Relaxed structures from a DFT study of the reaction Ga* + TiF4(g) → [1 Ti in Ga's place, with 1 F adsorbed]* + GaF3(g) at a top Ga atom (originally bonded to 3 O) on bare β-Ga2O3(010)

They can include metastable forms and reference structures, such as a clean host or a free molecule. Learned potentials proposed many of the starting structures, and made any amorphous part.

A slab (FGa47O72Ti), relaxed in r2SCAN+rVV10 with the first 40 atoms held:
121
Lattice="11.595 0 0 -2.9132 11.8541 0 0 0 27.5" pbc="T T F"
O 1.456 0.069 6.014
O 7.253 0.069 6.014
O 1.499 3.641 6.036
O 7.296 3.641 6.036
O 4.134 3.983 6
O 9.931 3.983 6
O -1.263 7.878 6
O 4.535 7.878 6
O 1.372 8.219 6.035
O 7.17 8.219 6.035
O 1.416 11.791 6.014
O 7.213 11.791 6.014
Ga 1.415 1.8 6.404
Ga 7.213 1.8 6.404
Ga -0.049 4.481 6.366
Ga 5.748 4.481 6.366
Ga 2.92 7.38 6.366
Ga 8.718 7.38 6.366
Ga 1.456 10.06 6.404
Ga 7.253 10.06 6.404
Ga 4.34 0.983 7.488
Ga 10.137 0.983 7.488
Ga 3.006 4.064 7.471
Ga 8.803 4.064 7.471
Ga -0.135 7.796 7.471
Ga 5.663 7.796 7.471
Ga -1.469 10.877 7.488
Ga 4.329 10.877 7.488
O 0.099 5.854 7.574
O 5.896 5.854 7.574
O 2.772 6.006 7.574
O 8.57 6.006 7.574
O 0.068 2.008 7.723
O 5.866 2.008 7.723
O 2.818 2.07 7.684
O 8.616 2.07 7.684
O 0.053 9.79 7.684
O 5.85 9.79 7.684
O 2.803 9.852 7.722
O 8.6 9.852 7.722
O 4.194 4.071 9.048
O -1.325 7.79 9.047
O 4.463 7.782 9.046
O 1.493 0.002 9.093
O 10.083 0.029 9.115
O 1.55 3.876 9.144
O 7.367 3.88 9.122
O 9.991 4.094 9.051
O 1.311 7.976 9.144
O 7.094 7.981 9.105
O 4.37 11.837 9.106
O 1.386 11.85 9.084
Ga 7.128 1.894 9.247
Ga 0.016 4.94 9.206
Ga 5.813 4.912 9.186
Ga 2.856 6.915 9.206
Ga 8.646 6.95 9.184
Ga 1.539 9.948 9.244
Ga 7.339 9.971 9.232
Ga 1.316 1.906 9.27
Ga 3.03 3.976 10.541
Ga 8.808 4.059 10.528
Ga 5.657 7.821 10.522
Ga -0.167 7.86 10.538
Ga 4.315 1.012 10.589
O 2.788 2.063 10.625
O 5.908 9.78 10.638
Ga 4.353 10.781 10.601
Ga -1.449 10.86 10.61
Ga 10.089 1.021 10.663
O 5.932 1.873 10.744
O 8.548 2.088 10.671
O 2.804 5.873 10.709
O 5.82 5.922 10.692
O 0.063 5.966 10.718
O 8.612 5.967 10.708
O 0.094 9.796 10.661
O 2.722 9.989 10.743
O 8.539 9.977 10.715
O 0.128 1.844 10.769
O 10.045 4.015 12.019
O 4.373 7.867 11.995
O 4.258 3.89 12.112
O 7.24 3.908 12.138
O -1.383 7.96 12.089
O 7.132 8.013 12.118
O 4.195 0.049 12.192
O 10.003 0.031 12.232
O 1.427 3.779 12.213
O 1.432 8.048 12.207
O -1.385 11.781 12.244
O 4.484 11.798 12.157
Ga 7.133 1.954 12.297
Ga -0.017 4.981 12.319
Ga 5.741 5.006 12.32
Ga 2.874 6.849 12.306
Ga 8.666 6.94 12.32
Ga 1.628 10.006 12.348
Ga 7.351 9.982 12.277
Ga 1.107 1.829 12.453
Ga 5.665 7.781 13.343
Ga 4.364 1.392 13.437
Ga 2.878 4.071 13.406
Ga 8.729 4.165 13.354
Ga -0.026 7.757 13.4
Ga -1.514 10.391 13.436
O 8.6 2.356 13.638
O 5.658 9.619 13.632
Ga 9.971 1.146 13.736
O 6.068 1.536 13.819
O 2.833 2.24 13.815
O 2.849 5.808 13.78
O 8.657 5.886 13.782
O -0.002 6.029 13.792
O 5.75 6.062 13.787
O 0.079 9.606 13.78
O 8.459 9.87 13.774
O 2.898 10.201 13.772
Ti 4.447 10.989 13.776
O 0.017 1.768 13.925
F 8.774 0.093 14.843

A slab (FGa47O72Ti), relaxed in r2SCAN+rVV10 with the first 40 atoms held:
121
Lattice="11.595 0 0 -2.9132 11.8541 0 0 0 27.5" pbc="T T F"
O 1.456 0.069 6.014
O 7.253 0.069 6.014
O 1.499 3.641 6.036
O 7.296 3.641 6.036
O 4.134 3.983 6
O 9.931 3.983 6
O -1.263 7.878 6
O 4.535 7.878 6
O 1.372 8.219 6.035
O 7.17 8.219 6.035
O 1.416 11.791 6.014
O 7.213 11.791 6.014
Ga 1.415 1.8 6.404
Ga 7.213 1.8 6.404
Ga -0.049 4.481 6.366
Ga 5.748 4.481 6.366
Ga 2.92 7.38 6.366
Ga 8.718 7.38 6.366
Ga 1.456 10.06 6.404
Ga 7.253 10.06 6.404
Ga 4.34 0.983 7.488
Ga 10.137 0.983 7.488
Ga 3.006 4.064 7.471
Ga 8.803 4.064 7.471
Ga -0.135 7.796 7.471
Ga 5.663 7.796 7.471
Ga -1.469 10.877 7.488
Ga 4.329 10.877 7.488
O 0.099 5.854 7.574
O 5.896 5.854 7.574
O 2.772 6.006 7.574
O 8.57 6.006 7.574
O 0.068 2.008 7.723
O 5.866 2.008 7.723
O 2.818 2.07 7.684
O 8.616 2.07 7.684
O 0.053 9.79 7.684
O 5.85 9.79 7.684
O 2.803 9.852 7.722
O 8.6 9.852 7.722
O 4.481 7.792 9.049
O 1.495 0.003 9.088
O 4.289 0.006 9.089
O 10.087 0.014 9.095
O 1.555 3.874 9.13
O 7.365 3.874 9.121
O 4.183 4.063 9.056
O 9.985 4.077 9.06
O -1.317 7.794 9.055
O 1.312 7.984 9.131
O 7.105 7.986 9.121
O 4.375 11.833 9.122
Ga 1.322 1.907 9.246
Ga 7.13 1.891 9.242
Ga 0.009 4.927 9.198
Ga 5.806 4.905 9.186
Ga 2.866 6.94 9.192
Ga 8.658 6.945 9.191
Ga 1.548 9.955 9.24
Ga 7.335 9.961 9.239
Ga 3.002 4.014 10.549
Ga 8.799 4.041 10.549
Ga -0.141 7.847 10.546
Ga 5.668 7.826 10.537
Ga 4.323 1.009 10.602
Ga 10.112 1.016 10.615
Ga -1.45 10.852 10.602
O 0.141 1.854 10.742
O 5.934 1.878 10.727
O 2.768 2.049 10.674
O 8.561 2.065 10.674
O 0.037 5.945 10.709
O 2.812 5.914 10.691
O 5.843 5.918 10.689
O 8.64 5.95 10.711
O 0.103 9.806 10.664
O 5.908 9.81 10.674
O 2.723 10.006 10.739
O 8.525 10.004 10.728
Ga 4.35 10.833 10.666
O 4.403 7.876 12.014
O 1.496 3.859 12.116
O 4.254 3.931 12.079
O 7.302 3.894 12.109
O 10.055 3.944 12.068
O -1.383 7.958 12.084
O 1.39 8.016 12.136
O 7.149 8.003 12.104
O 4.237 0.074 12.228
O 10.005 0.082 12.238
O -1.356 11.776 12.227
Ga 1.304 1.864 12.336
Ga 7.116 1.925 12.304
Ga -0.014 4.96 12.307
Ga 5.773 4.973 12.306
Ga 2.883 6.885 12.29
Ga 8.677 6.933 12.314
Ga 1.582 9.992 12.313
Ga 7.335 9.988 12.303
O 4.428 11.819 12.266
Ga 4.363 1.475 13.415
Ga 2.898 4.134 13.394
Ga 8.714 4.159 13.391
Ga -0.026 7.736 13.392
Ga 5.708 7.747 13.359
Ga -1.501 10.386 13.419
Ga 10.155 1.452 13.46
O 8.619 2.325 13.745
O 5.751 9.576 13.691
O 2.841 9.994 13.715
O 0.181 1.939 13.806
O 5.983 1.947 13.772
O 2.814 2.296 13.762
O 2.861 5.864 13.78
O 8.676 5.886 13.785
O 0.002 6.007 13.78
O 5.789 6.021 13.776
O 0.08 9.586 13.759
O 8.47 9.894 13.772
Ti 4.373 10.801 13.837
F 4.645 11.685 15.353

A slab (FGa47O72Ti), relaxed in r2SCAN+rVV10 with the first 40 atoms held:
121
Lattice="11.595 0 0 -2.9132 11.8541 0 0 0 27.5" pbc="T T F"
O 1.456 0.069 6.014
O 7.253 0.069 6.014
O 1.499 3.641 6.036
O 7.296 3.641 6.036
O 4.134 3.983 6
O 9.931 3.983 6
O -1.263 7.878 6
O 4.535 7.878 6
O 1.372 8.219 6.035
O 7.17 8.219 6.035
O 1.416 11.791 6.014
O 7.213 11.791 6.014
Ga 1.415 1.8 6.404
Ga 7.213 1.8 6.404
Ga -0.049 4.481 6.366
Ga 5.748 4.481 6.366
Ga 2.92 7.38 6.366
Ga 8.718 7.38 6.366
Ga 1.456 10.06 6.404
Ga 7.253 10.06 6.404
Ga 4.34 0.983 7.488
Ga 10.137 0.983 7.488
Ga 3.006 4.064 7.471
Ga 8.803 4.064 7.471
Ga -0.135 7.796 7.471
Ga 5.663 7.796 7.471
Ga -1.469 10.877 7.488
Ga 4.329 10.877 7.488
O 0.099 5.854 7.574
O 5.896 5.854 7.574
O 2.772 6.006 7.574
O 8.57 6.006 7.574
O 0.068 2.008 7.723
O 5.866 2.008 7.723
O 2.818 2.07 7.684
O 8.616 2.07 7.684
O 0.053 9.79 7.684
O 5.85 9.79 7.684
O 2.803 9.852 7.722
O 8.6 9.852 7.722
O 4.218 4.074 9.047
O 10.006 4.068 9.033
O 4.469 7.786 9.032
O 4.298 0.04 9.131
O 10.086 0.01 9.085
O 1.594 3.869 9.11
O -1.33 7.765 9.051
O 1.279 7.968 9.092
O 7.106 7.99 9.147
O -1.412 11.849 9.097
O 4.372 11.839 9.127
Ga 1.361 1.9 9.241
Ga 7.102 1.889 9.213
O 7.368 3.874 9.162
Ga 0.047 4.9 9.176
Ga 5.819 4.945 9.214
Ga 8.643 6.936 9.21
Ga 2.844 6.954 9.183
Ga 1.524 9.969 9.209
Ga 7.319 9.955 9.248
Ga 3.049 4.033 10.544
Ga 8.866 4.066 10.51
Ga -0.154 7.772 10.538
Ga 5.606 7.879 10.546
Ga 10.171 1.013 10.586
O 0.091 9.77 10.637
O 5.881 9.804 10.632
Ga -1.416 10.861 10.635
Ga 4.328 1.003 10.714
O 0.162 1.894 10.728
O 2.796 2.071 10.674
O 8.597 2.078 10.657
O 0.004 5.861 10.705
O 2.816 5.925 10.674
O 8.573 5.932 10.742
O 5.892 5.99 10.706
O 2.706 9.944 10.679
O 8.554 10.021 10.713
Ga 4.319 10.795 10.66
O 5.955 1.87 10.756
O 4.309 4.037 12.029
O -1.45 7.863 12.025
O 1.308 7.897 12.034
O 4.384 7.914 12.022
Ga 7.302 1.87 12.117
O 1.541 3.846 12.144
O 10.023 3.909 12.078
O 9.984 0.07 12.195
Ga 1.446 9.886 12.181
O -1.339 11.827 12.21
Ga 1.4 1.886 12.323
O 7.162 3.804 12.297
Ga 0.002 4.908 12.326
Ga 2.874 6.877 12.293
O 7.162 8.191 12.323
O 1.33 11.835 12.259
O 4.342 11.822 12.252
Ga 5.767 5.113 12.357
Ga 8.588 6.934 12.367
Ga 7.614 10.063 12.359
Ga -0.115 7.689 13.342
Ga 10.205 1.408 13.434
Ga 3.011 4.09 13.382
Ga 8.678 4.111 13.39
Ga 5.595 7.987 13.476
O 2.774 9.724 13.494
O 0.055 9.498 13.634
O 8.583 2.206 13.696
O 3.032 2.266 13.689
Ga -1.319 10.712 13.716
O 0.208 1.97 13.772
O 2.868 5.828 13.767
O 8.622 5.831 13.802
O -0.044 5.97 13.782
O 5.787 6.214 13.78
Ga 4.146 0.821 13.937
O 8.595 10.181 13.895
Ti 3.941 10.899 13.879
O 5.423 9.725 14.082
O 5.801 0.465 14.589
F -0.216 11.782 14.837
